Relaxed crystal structures

Th2Ni2Pd (P4/mbm), relaxed in r2SCAN:
{"group": "P4/mbm", "cell": {"a": 7.324, "c": 3.699}, "sites": [["Th", "4g", 0.1785, 0.6785, 0], ["Ni", "4h", 0.3776, 0.8776, 0.5], ["Pd", "2b", 0, 0, 0.5]]}

ThNiGe3 (P2/m), relaxed in r2SCAN:
{"group": "P2/m", "cell": {"a": 4.208, "b": 4.166, "c": 10.975, "beta": 100.69}, "sites": [["Th", "2m", 0.1774, 0, 0.3351], ["Ni", "2n", 0.4198, 0.5, 0.7807], ["Ge", "2m", 0.3994, 0, 0.8868], ["Ge", "2n", 0.0385, 0.5, 0.1136], ["Ge", "2n", 0.2787, 0.5, 0.5646]]}

Th3Ni2B2C3 (I4/mmm), relaxed in r2SCAN:
{"group": "I4/mmm", "cell": {"a": 3.776, "c": 20.26}, "sites": [["Th", "2a", 0, 0, 0], ["Th", "4e", 0, 0, 0.3671], ["Ni", "4d", 0, 0.5, 0.25], ["B", "4e", 0, 0, 0.2016], ["C", "2b", 0, 0, 0.5], ["C", "4e", 0, 0, 0.1258]]}

Th2NiP2 (P63/mmc), relaxed in r2SCAN:
{"group": "P6_3/mmc", "cell": {"a": 4.025, "c": 14.88}, "sites": [["Th", "4f", "1/3", "2/3", 0.6154], ["Ni", "2b", 0, 0, 0.25], ["P", "2a", 0, 0, 0], ["P", "2c", "1/3", "2/3", 0.25]]}

Th5Ni6 (Cmmm), relaxed in r2SCAN:
{"group": "Cmmm", "cell": {"a": 4.093, "b": 29.795, "c": 3.728}, "sites": [["Th", "2a", 0, 0, 0], ["Th", "4i", 0, 0.3912, 0], ["Th", "4j", 0, 0.1994, 0.5], ["Ni", "4i", 0, 0.2802, 0], ["Ni", "4j", 0, 0.0965, 0.5], ["Ni", "4j", 0, 0.4597, 0.5]]}

Th2NiC (Cmcm), relaxed in r2SCAN:
{"group": "Cmcm", "cell": {"a": 3.806, "b": 21.847, "c": 3.878}, "sites": [["Th", "4c", 0, 0.0746, 0.25], ["Th", "4c", 0, 0.3077, 0.25], ["Ni", "4c", 0, 0.4611, 0.25], ["C", "4c", 0, 0.1907, 0.25]]}

ThNi (Cmcm), relaxed in r2SCAN:
{"group": "Cmcm", "cell": {"a": 3.678, "b": 11.01, "c": 4.275}, "sites": [["Th", "4c", 0, 0.1338, 0.25], ["Ni", "4c", 0, 0.4199, 0.25]]}

ThNi2 (P6/mmm), relaxed in r2SCAN:
{"group": "P6/mmm", "cell": {"a": 4.073, "c": 3.783}, "sites": [["Th", "1a", 0, 0, 0], ["Ni", "2d", "1/3", "2/3", 0.5]]}

ThNi2 (Cmmm), relaxed in r2SCAN:
{"group": "Cmmm", "cell": {"a": 3.964, "b": 7.263, "c": 3.773}, "sites": [["Th", "2a", 0, 0, 0], ["Ni", "4j", 0, 0.337, 0.5]]}
